Relaxed structures: I-42d AgAlSe2(101) on I-42d AgGaS2(101)

1 cell of AgAlSe2(101) on 1 of AgGaS2(101), with [010] along [010]; the film is strained by −4.0% and −4.9% in the plane and +4.8% along its normal. The learned potential PET-MAD placed the film on the substrate, for up to three pairs of terminations. DFT then relaxed up to 6 Å on each side of the interface, with the rest of the substrate held and the rest of the film rigid, and the same atoms of each slab alone.

The interface (18 Ag, 8 Al, 10 Ga, 20 S and 16 Se atoms), relaxed in r2SCAN+rVV10:
72
Lattice="5.7346 0 0 2.8673 5.9002 0 0 0 60.48" pbc="T T F"
S 4.384 3.413 7.382
S 1.589 1.16 8.178
Ga 5.394 5.062 8.392
Ga 2.873 2.864 8.947
S 7.289 4.713 9.508
Ag 5.861 0.816 10.217
S 4.058 2.475 10.887
Ag 5.728 4.291 11.48
S 1.434 0.329 12.334
Ga 2.867 2.046 12.771
S 7.386 3.87 13.398
Ga 2.867 5.693 14.024
S 4.301 1.511 14.461
Ag 5.735 3.44 15.277
S 4.084 5.263 15.904
Ag 2.867 1.186 16.53
S 7.168 3.115 17.346
Ga 2.867 4.833 17.783
S 4.518 0.756 18.41
Ga 5.735 2.58 19.036
S 4.301 4.298 19.473
Ag 2.867 0.326 20.289
S 1.216 2.15 20.915
Ag 2.867 3.973 21.542
S 4.301 0.002 22.358
Ga 5.735 1.72 22.795
S 4.518 3.543 23.421
Ga 5.735 5.367 24.048
S 1.434 1.184 24.485
Ag 2.867 3.113 25.301
S 6.951 4.937 25.927
Ag 5.723 0.868 26.546
S 4.306 2.801 27.372
Ga 5.722 4.531 27.806
S 1.638 0.454 28.433
Ga 2.858 2.277 29.048
S 7.192 4.02 29.466
Ag 5.697 0.1 30.322
S 4.014 1.866 30.964
Ag 5.88 3.503 31.515
Se 4.319 5.474 32.422
Al 2.853 1.426 32.849
Se 7.287 3.204 33.706
Al 2.924 5.041 34.293
Se 4.34 0.963 34.63
Ag 5.708 2.842 35.843
Se 4.131 4.854 36.347
Ag 3.124 0.815 36.903
Se 1.477 2.61 37.95
Al 2.943 4.398 38.363
Se 4.481 0.304 39.084
Al 5.811 2.111 39.798
Se 4.344 3.899 40.211
Ag 5.907 5.751 41.223
Se 1.253 1.674 41.825
Ag 3.043 3.493 42.43
Se 7.212 5.347 43.438
Al 5.81 1.235 43.851
Se 4.481 3.041 44.572
Al 5.811 4.848 45.286
Se 1.476 0.735 45.699
Ag 3.039 2.588 46.711
Se 6.988 4.411 47.313
Ag 0.176 0.33 47.918
Se 4.335 2.195 48.944
Al 5.779 4.011 49.32
Se 4.489 5.862 50.065
Al 2.994 1.732 50.89
Se 7.331 3.677 51.089
Ag 5.519 0.076 51.883
Ag 5.443 2.852 52.467
Se 3.642 1.31 53.122

The strained slab of I-42d AgAlSe2(101) alone (8 Ag, 8 Al and 16 Se atoms), relaxed in r2SCAN+rVV10:
32
Lattice="5.7346 0 0 2.8673 5.9002 0 0 0 34.56" pbc="T T F"
Se 4.426 5.651 6.97
Se 7.242 3.525 7.791
Al 2.559 1.481 8.067
Al 2.926 5.178 8.71
Se 4.492 1.212 9.32
Ag 6.15 3.192 10.118
Se 4.092 4.752 10.775
Ag 2.996 0.694 11.376
Se 1.471 2.617 12.412
Al 2.937 4.405 12.825
Se 4.475 0.311 13.546
Al 5.805 2.118 14.26
Se 4.338 3.906 14.674
Ag 5.901 5.758 15.685
Se 1.247 1.681 16.287
Ag 3.037 3.501 16.892
Se 7.206 5.354 17.9
Al 5.804 1.242 18.313
Se 4.475 3.048 19.034
Al 5.805 4.855 19.748
Se 1.47 0.742 20.162
Ag 3.033 2.595 21.173
Se 6.982 4.418 21.775
Ag 0.17 0.337 22.38
Se 4.329 2.202 23.406
Al 5.773 4.018 23.783
Se 4.484 5.869 24.527
Al 2.987 1.739 25.352
Se 7.325 3.684 25.552
Ag 5.513 0.083 26.345
Ag 5.437 2.859 26.929
Se 3.636 1.317 27.585

The interface (18 Ag, 8 Al, 10 Ga, 20 S and 16 Se atoms), relaxed in r2SCAN+rVV10:
72
Lattice="5.7346 0 0 2.8673 5.9002 0 0 0 60.48" pbc="T T F"
S 6.604 5.686 7.407
Ag 2.686 4.28 7.867
Ag 5.454 1.109 8.651
S 4.417 3.369 9.181
Ga 5.815 5.209 9.445
S 1.679 1.091 10.172
Ga 2.863 2.936 10.825
S 7.161 4.65 11.242
Ag 5.754 0.664 12.046
S 4.084 2.476 12.689
Ag 5.735 4.3 13.315
S 1.434 0.329 14.132
Ga 2.867 2.046 14.568
S 7.386 3.87 15.195
Ga 2.867 5.693 15.821
S 4.301 1.511 16.258
Ag 5.735 3.44 17.074
S 4.084 5.263 17.701
Ag 2.867 1.186 18.327
S 7.168 3.115 19.143
Ga 2.867 4.833 19.58
S 4.518 0.756 20.207
Ga 5.735 2.58 20.833
S 4.301 4.298 21.27
Ag 2.867 0.326 22.086
S 1.216 2.15 22.713
Ag 2.867 3.973 23.339
S 4.301 0.002 24.155
Ga 5.735 1.72 24.592
S 4.518 3.543 25.219
Ga 5.735 5.367 25.845
S 1.432 1.183 26.279
Ag 2.839 3.133 27.088
S 6.949 4.972 27.726
Ag 5.783 0.863 28.381
S 4.309 2.792 29.134
Ga 5.715 4.526 29.587
S 1.654 0.433 30.291
Ga 2.893 2.268 30.842
S 7.203 4.001 31.228
Ag 8.586 5.885 32.188
Se 4.168 1.997 32.848
Ag 6.062 3.842 33.42
Se 4.337 5.624 34.364
Al 2.902 1.544 34.816
Se 7.333 3.34 35.638
Al 2.96 5.174 36.248
Se 4.359 1.076 36.628
Ag 5.795 2.952 37.773
Se 4.174 4.934 38.291
Ag 3.097 0.853 38.896
Se 1.531 2.707 39.903
Al 2.996 4.495 40.316
Se 4.535 0.4 41.037
Al 5.864 2.208 41.751
Se 4.397 3.995 42.165
Ag 5.96 5.848 43.176
Se 1.307 1.771 43.779
Ag 3.097 3.59 44.384
Se 7.266 5.444 45.391
Al 5.864 1.331 45.804
Se 4.535 3.137 46.525
Al 5.864 4.945 47.239
Se 1.53 0.832 47.653
Ag 3.038 2.752 48.678
Se 7.026 4.601 49.278
Ag 0.447 0.29 49.944
Se 4.539 2.251 50.735
Al 5.857 4.17 51.351
Al 2.609 1.968 51.99
Se 4.433 5.823 52.26
Se 7.351 3.696 53.093

The strained slab of I-42d AgAlSe2(101) alone (8 Ag, 8 Al and 16 Se atoms), relaxed in r2SCAN+rVV10:
32
Lattice="5.7346 0 0 2.8673 5.9002 0 0 0 34.56" pbc="T T F"
Se 3.676 2.123 6.967
Ag 5.506 0.595 7.589
Ag 5.585 3.351 8.202
Se 4.489 5.636 8.985
Al 3.012 1.686 9.187
Se 7.39 3.441 10.057
Al 2.954 5.298 10.771
Se 4.364 1.206 11.121
Ag 5.917 3.051 12.209
Se 4.179 4.948 12.781
Ag 3.101 0.867 13.387
Se 1.535 2.72 14.394
Al 3.001 4.508 14.807
Se 4.539 0.414 15.528
Al 5.869 2.222 16.242
Se 4.402 4.009 16.656
Ag 5.965 5.862 17.667
Se 1.311 1.784 18.269
Ag 3.101 3.604 18.875
Se 7.27 5.457 19.882
Al 5.868 1.345 20.295
Se 4.539 3.151 21.016
Al 5.869 4.958 21.73
Se 1.534 0.846 22.144
Ag 3.043 2.765 23.169
Se 7.031 4.615 23.769
Ag 0.452 0.304 24.434
Se 4.543 2.264 25.226
Al 5.862 4.184 25.842
Al 2.614 1.982 26.481
Se 4.438 5.837 26.751
Se 7.355 3.71 27.584

The interface (18 Ag, 8 Al, 10 Ga, 20 S and 16 Se atoms), relaxed in r2SCAN+rVV10:
72
Lattice="5.7346 0 0 2.8673 5.9002 0 0 0 60.48" pbc="T T F"
S 6.604 5.686 7.327
Ag 2.686 4.28 7.787
Ag 5.454 1.109 8.571
S 4.417 3.369 9.101
Ga 5.815 5.209 9.365
S 1.679 1.091 10.092
Ga 2.863 2.936 10.745
S 7.161 4.65 11.161
Ag 5.754 0.664 11.966
S 4.084 2.476 12.609
Ag 5.735 4.3 13.235
S 1.434 0.329 14.051
Ga 2.867 2.046 14.488
S 7.386 3.87 15.115
Ga 2.867 5.693 15.741
S 4.301 1.511 16.178
Ag 5.735 3.44 16.994
S 4.084 5.263 17.621
Ag 2.867 1.186 18.247
S 7.168 3.115 19.063
Ga 2.867 4.833 19.5
S 4.518 0.756 20.127
Ga 5.735 2.58 20.753
S 4.301 4.298 21.19
Ag 2.867 0.326 22.006
S 1.216 2.15 22.632
Ag 2.867 3.973 23.259
S 4.301 0.002 24.075
Ga 5.735 1.72 24.512
S 4.518 3.543 25.138
Ga 5.735 5.367 25.765
S 1.412 1.165 26.202
Ag 2.794 3.13 26.948
S 6.954 4.974 27.657
Ag 5.743 0.915 28.32
S 4.254 2.849 29.016
Ga 5.683 4.56 29.504
S 1.601 0.425 30.187
Ga 2.894 2.191 30.714
S 7.176 3.963 31.217
Se 4.407 1.552 32.527
Al 5.817 3.466 33.008
Se 4.391 5.274 33.487
Al 2.868 1.085 34.374
Se 1.458 2.921 34.847
Ag 3.161 4.786 35.703
Se 4.114 0.658 36.361
Ag 5.805 2.549 37.014
Se 4.316 4.478 37.998
Al 2.914 0.366 38.411
Se 1.585 2.171 39.132
Al 2.914 3.979 39.846
Se 7.182 5.766 40.26
Ag 5.878 1.719 41.271
Se 4.092 3.542 41.873
Ag 5.882 5.361 42.479
Se 1.449 1.315 43.486
Al 2.914 3.103 43.899
Se 7.32 4.908 44.62
Al 5.782 0.816 45.334
Se 4.315 2.603 45.748
Ag 5.878 4.456 46.759
Se 1.225 0.379 47.361
Ag 3.014 2.198 47.967
Se 7.173 4.062 48.992
Al 2.883 5.878 49.369
Se 4.461 1.83 50.113
Al 5.832 3.6 50.939
Se 4.435 5.545 51.138
Ag 2.623 1.944 51.932
Ag 2.547 4.72 52.515
Se 6.48 3.178 53.171
